Relaxed structures: Pnma SnS(100) on R-3m RbLuS2(10-14)

2 cells of SnS(100) on 1 of RbLuS2(10-14), with [010] along [1-210]; the film is strained by +0.1% and −0.3% in the plane and +0.2% along its normal. The learned potential PET-MAD placed the film on the substrate, for up to three pairs of terminations. DFT then relaxed up to 6 Å on each side of the interface, with the rest of the substrate held and the rest of the film rigid, and the same atoms of each slab alone.

The interface (7 Lu, 7 Rb, 30 S and 16 Sn atoms), relaxed in r2SCAN+rVV10:
60
Lattice="3.9486 0 0 0 8.863 0 0 0 53.76" pbc="T T F"
S 1.977 0.896 6.646
Rb 0.007 7.064 6.588
Lu 0.001 2.577 7.115
S 1.977 4.453 7.093
S 0.001 2.658 9.687
Rb 1.977 0.02 9.777
Lu 1.975 4.531 9.791
S 0 6.333 10.007
S 1.974 4.435 12.505
Rb 0 1.827 12.74
Lu 0 6.258 12.74
S 1.974 8.081 12.976
S 0 6.194 15.437
Rb 1.974 3.586 15.673
Lu 1.974 8.017 15.673
S 0 0.977 15.908
S 1.974 7.953 18.369
Lu 0 0.913 18.605
Rb 0 5.345 18.605
S 1.974 2.736 18.841
S 0.001 0.856 21.315
Lu 1.975 2.672 21.521
Rb 1.976 7.133 21.549
S 0.001 4.505 21.762
S 1.976 2.651 24.203
Lu 0.002 4.433 24.419
Rb 0.002 0.067 24.617
S 1.976 6.234 24.675
Sn 1.978 2.038 27.32
S 0.003 3.833 27.359
Sn 1.979 6.327 27.5
S 0.004 8.138 27.752
S 1.978 1.656 29.948
S 1.979 6.032 30.292
Sn 0.004 8.771 30.284
Sn 0.004 4.358 30.519
Sn 1.981 3.074 33.025
Sn 1.981 7.506 33.025
S 0.003 1.358 33.373
S 0.003 5.79 33.373
S 1.979 3.577 35.617
S 1.979 8.009 35.617
Sn 0.005 0.863 35.966
Sn 0.005 5.295 35.966
Sn 1.975 1.965 38.62
Sn 1.975 6.396 38.62
S 0.004 3.679 38.974
S 0.004 8.11 38.974
S 1.977 1.459 41.208
S 1.977 5.891 41.208
Sn 0.002 4.176 41.564
Sn 0.002 8.607 41.564
Sn 1.974 3.126 44.255
Sn 1.974 7.558 44.255
S 3.947 1.395 44.601
S 3.947 5.826 44.601
S 1.975 3.621 46.806
S 1.975 8.053 46.806
Sn 0.001 0.93 47.167
Sn 0.001 5.362 47.167

The strained slab of Pnma SnS(100) alone (16 S and 16 Sn atoms), relaxed in r2SCAN+rVV10:
32
Lattice="3.9486 0 0 0 8.863 0 0 0 33.6" pbc="T T F"
Sn 1.979 1.916 6.937
Sn 1.979 6.348 6.938
S 0.005 3.654 7.3
S 0.005 8.085 7.3
S 1.979 1.447 9.49
S 1.979 5.879 9.49
Sn 0.005 4.138 9.857
Sn 0.005 8.569 9.857
Sn 1.982 3.082 12.533
Sn 1.982 7.514 12.533
S 0.004 1.366 12.882
S 0.004 5.798 12.882
S 1.98 3.585 15.126
S 1.98 8.017 15.126
Sn 0.006 0.871 15.474
Sn 0.006 5.303 15.474
Sn 1.976 1.973 18.128
Sn 1.976 6.404 18.128
S 0.006 3.687 18.482
S 0.006 8.118 18.482
S 1.978 1.467 20.716
S 1.978 5.899 20.716
Sn 0.004 4.184 21.073
Sn 0.004 8.615 21.073
Sn 1.975 3.134 23.764
Sn 1.975 7.566 23.764
S 0 1.403 24.11
S 0 5.834 24.11
S 1.977 3.629 26.315
S 1.977 8.061 26.315
Sn 0.002 0.938 26.675
Sn 0.002 5.37 26.675
